Relaxed structures: In(101) on AlF3(11−20) (rhombohedral trifluoride structure)

The metal film is strained to fit the substrate, and the learned potential PET-MAD placed it. DFT then relaxed the substrate's upper half and the film's two nearest planes, with the rest of the film rigid.

The substrate's slab alone (24 Al and 72 F atoms), relaxed in r2SCAN+rVV10:
96
Lattice="-7.2175 -4.9942 0 6.3662 -9.9883 0 0 0 31.9164" pbc="T T F"
F -0.1 -10.861 5.5
F -4.503 -9.116 5.5
F 2.43 -9.116 5.5
F 0.184 -5.866 5.5
F -4.22 -4.122 5.5
F 0.468 -0.872 5.5
F -2.302 -9.988 6.392
F 4.632 -9.988 6.392
F -2.018 -4.994 6.392
Al -0.555 -10.045 6.851
Al -4.048 -9.931 6.85
Al 2.885 -9.931 6.85
Al -0.271 -5.051 6.851
Al -3.765 -4.937 6.85
Al 0.013 -0.057 6.851
F 1.165 -9.989 7.476
F -5.485 -4.995 7.476
F 1.449 -4.995 7.476
F -1.059 -13.452 7.646
F 3.107 -11.519 7.646
F -0.776 -8.458 7.646
F -3.543 -6.525 7.646
F 3.391 -6.525 7.646
F -0.492 -3.464 7.646
F -1.001 -11.019 8.249
F -3.602 -8.957 8.248
F 3.332 -8.957 8.248
F -0.717 -6.025 8.249
F -3.318 -3.963 8.248
F -0.433 -1.031 8.249
F 1.024 -12.485 8.707
F 1.307 -7.491 8.707
F 1.591 -2.497 8.707
Al -0.703 -12.513 9.167
Al 2.751 -12.458 9.167
Al -3.899 -7.463 9.167
Al -0.419 -7.519 9.167
Al 3.034 -7.463 9.167
Al -0.136 -2.525 9.167
F -2.159 -7.491 9.636
F 4.774 -7.491 9.636
F -1.876 -2.497 9.636
F -0.444 -13.987 10.129
F 2.492 -10.984 10.129
F -0.16 -8.992 10.129
F -4.158 -5.99 10.129
F 2.776 -5.99 10.129
F 0.124 -3.998 10.129
F -0.325 -11.515 10.635
F -4.278 -8.461 10.635
F 2.656 -8.461 10.635
F -0.042 -6.521 10.636
F -3.994 -3.467 10.636
F 0.243 -1.527 10.635
F -2.301 -9.986 11.105
F 4.631 -9.991 11.106
F -2.018 -4.993 11.107
Al -4.039 -9.956 11.576
Al -0.563 -10.021 11.578
Al 2.894 -9.955 11.579
Al -3.756 -4.962 11.578
Al -0.28 -5.025 11.578
Al 0.004 -0.032 11.576
F 1.165 -9.987 12.028
F -5.485 -4.992 12.027
F 1.45 -4.996 12.027
F -1.148 -13.516 12.487
F 3.188 -11.447 12.503
F -0.858 -8.528 12.5
F -3.458 -6.456 12.496
F 3.478 -6.458 12.489
F -0.576 -3.532 12.499
F -0.917 -10.957 13.103
F -3.686 -9.024 13.102
F 3.247 -9.017 13.104
F -0.633 -5.96 13.104
F -3.403 -4.029 13.103
F -0.349 -0.963 13.102
F 1.023 -12.48 13.27
F 1.307 -7.492 13.273
F 1.591 -2.497 13.26
Al -0.698 -12.553 13.889
Al 2.744 -12.429 13.897
Al -0.414 -7.549 13.895
Al -3.908 -7.434 13.891
Al 3.029 -7.422 13.891
Al -0.127 -2.551 13.893
F -2.443 -12.483 14.357
F -2.161 -7.493 14.353
F -1.874 -2.493 14.353
F -0.25 -13.415 15.214
F 0.041 -8.36 15.248
F -4.365 -6.613 15.24
F 2.581 -6.569 15.222
F 0.33 -3.362 15.246
F 2.285 -11.631 15.257

The strained film alone (44 In atoms), relaxed in r2SCAN+rVV10:
44
Lattice="-7.2175 -4.9942 0 6.3662 -9.9883 0 0 0 31.9164" pbc="T T F"
In -0.121 -13.951 18.217
In -2.518 -11.68 18.196
In 0.682 -10.779 18.221
In 3.894 -9.873 18.16
In -1.729 -8.502 18.227
In 1.478 -7.61 18.249
In -4.131 -6.238 18.244
In -0.916 -5.34 18.166
In 2.29 -4.434 18.19
In -3.297 -3.056 18.237
In -0.093 -2.173 18.213
In 1.137 -12.542 20.903
In -1.25 -10.277 20.879
In 1.955 -9.352 20.871
In 5.139 -8.46 20.862
In -3.659 -7.997 20.879
In -0.443 -7.089 20.885
In 2.779 -6.172 20.888
In -6.049 -5.732 20.889
In -2.824 -4.819 20.881
In 0.365 -3.929 20.865
In -2.02 -1.632 20.88
In -0.72 -12.219 23.459
In 2.483 -11.311 23.459
In 5.686 -10.403 23.459
In -3.113 -9.949 23.459
In 0.09 -9.041 23.459
In 3.294 -8.133 23.459
In -2.302 -6.771 23.459
In 0.901 -5.863 23.459
In -4.694 -4.501 23.459
In -1.491 -3.593 23.459
In 1.712 -2.685 23.459
In -0.012 -14.079 26.159
In -2.404 -11.809 26.159
In 0.799 -10.901 26.159
In 4.002 -9.993 26.159
In -1.594 -8.631 26.159
In 1.61 -7.723 26.159
In -3.986 -6.361 26.159
In -0.783 -5.453 26.159
In 2.421 -4.545 26.159
In -3.175 -3.183 26.159
In 0.028 -2.275 26.159

The substrate's slab alone (24 Al and 72 F atoms), relaxed in r2SCAN+rVV10:
96
Lattice="-7.2175 -4.9942 0 6.3662 -9.9883 0 0 0 31.9164" pbc="T T F"
F -0.1 -10.861 5.5
F -4.503 -9.116 5.5
F 2.43 -9.116 5.5
F 0.184 -5.866 5.5
F -4.22 -4.122 5.5
F 0.468 -0.872 5.5
F -2.302 -9.988 6.392
F 4.632 -9.988 6.392
F -2.018 -4.994 6.392
Al -0.555 -10.045 6.851
Al -4.048 -9.931 6.85
Al 2.885 -9.931 6.85
Al -0.271 -5.051 6.851
Al -3.765 -4.937 6.85
Al 0.013 -0.057 6.851
F 1.165 -9.989 7.476
F -5.485 -4.995 7.476
F 1.449 -4.995 7.476
F -1.059 -13.452 7.646
F 3.107 -11.519 7.646
F -0.776 -8.458 7.646
F -3.543 -6.525 7.646
F 3.391 -6.525 7.646
F -0.492 -3.464 7.646
F -1.001 -11.019 8.249
F -3.602 -8.957 8.248
F 3.332 -8.957 8.248
F -0.717 -6.025 8.249
F -3.318 -3.963 8.248
F -0.433 -1.031 8.249
F 1.024 -12.485 8.707
F 1.307 -7.491 8.707
F 1.591 -2.497 8.707
Al -0.703 -12.513 9.167
Al 2.751 -12.458 9.167
Al -3.899 -7.463 9.167
Al -0.419 -7.519 9.167
Al 3.034 -7.463 9.167
Al -0.136 -2.525 9.167
F -2.159 -7.491 9.636
F 4.774 -7.491 9.636
F -1.876 -2.497 9.636
F -0.444 -13.987 10.129
F 2.492 -10.984 10.129
F -0.16 -8.992 10.129
F -4.158 -5.99 10.129
F 2.776 -5.99 10.129
F 0.124 -3.998 10.129
F -0.326 -11.516 10.637
F -4.276 -8.46 10.637
F 2.658 -8.46 10.637
F -0.043 -6.522 10.637
F -3.992 -3.466 10.637
F 0.241 -1.528 10.637
F -2.301 -9.989 11.107
F 4.632 -9.989 11.107
F -2.017 -4.995 11.107
Al -4.039 -9.957 11.578
Al -0.563 -10.02 11.578
Al 2.895 -9.957 11.578
Al -3.755 -4.963 11.578
Al -0.28 -5.026 11.578
Al 0.004 -0.032 11.578
F 1.165 -9.988 12.027
F -5.484 -4.994 12.027
F 1.449 -4.994 12.027
F -1.144 -13.52 12.497
F 3.191 -11.451 12.498
F -0.86 -8.526 12.497
F -3.459 -6.456 12.498
F 3.475 -6.456 12.498
F -0.576 -3.532 12.497
F -0.916 -10.954 13.104
F -3.686 -9.024 13.104
F 3.248 -9.024 13.104
F -0.632 -5.959 13.104
F -3.402 -4.029 13.104
F -0.349 -0.965 13.104
F 1.024 -12.485 13.266
F 1.308 -7.491 13.266
F 1.591 -2.497 13.266
Al -0.696 -12.545 13.893
Al 2.744 -12.427 13.894
Al -0.412 -7.551 13.893
Al -3.906 -7.433 13.894
Al 3.028 -7.433 13.894
Al -0.128 -2.557 13.893
F -2.159 -7.491 14.355
F 4.775 -7.491 14.355
F -1.875 -2.497 14.355
F -0.239 -13.371 15.238
F 2.286 -11.606 15.241
F 0.045 -8.377 15.238
F -4.364 -6.612 15.241
F 2.57 -6.612 15.241
F 0.328 -3.383 15.238

The strained film alone (44 In atoms), relaxed in r2SCAN+rVV10:
44
Lattice="-7.2175 -4.9942 0 6.3662 -9.9883 0 0 0 31.9164" pbc="T T F"
In -0.149 -13.969 17.727
In -2.542 -11.699 17.727
In 0.661 -10.791 17.727
In 3.865 -9.883 17.727
In -1.731 -8.521 17.727
In 1.472 -7.613 17.727
In -4.123 -6.251 17.727
In -0.92 -5.343 17.727
In 2.283 -4.435 17.727
In -3.313 -3.073 17.727
In -0.109 -2.165 17.727
In 1.242 -12.513 20.36
In -1.151 -10.243 20.361
In 2.053 -9.335 20.36
In 5.256 -8.427 20.36
In -3.543 -7.973 20.36
In -0.34 -7.065 20.361
In 2.863 -6.157 20.361
In -5.936 -5.703 20.36
In -2.732 -4.795 20.36
In 0.471 -3.887 20.36
In -1.921 -1.617 20.36
In -0.55 -12.207 22.904
In 2.653 -11.299 22.904
In -2.943 -9.937 22.904
In 0.261 -9.029 22.904
In 3.464 -8.121 22.904
In -5.335 -7.667 22.904
In -2.132 -6.759 22.904
In 1.071 -5.851 22.904
In -4.524 -4.489 22.904
In -1.321 -3.581 22.904
In -0.51 -0.403 22.904
In 0.158 -14.067 25.604
In -2.234 -11.797 25.604
In 0.969 -10.889 25.604
In 4.172 -9.981 25.604
In -1.423 -8.619 25.604
In 1.78 -7.711 25.604
In -3.816 -6.349 25.604
In -0.613 -5.441 25.604
In 2.591 -4.533 25.604
In -3.005 -3.171 25.604
In 0.198 -2.263 25.604
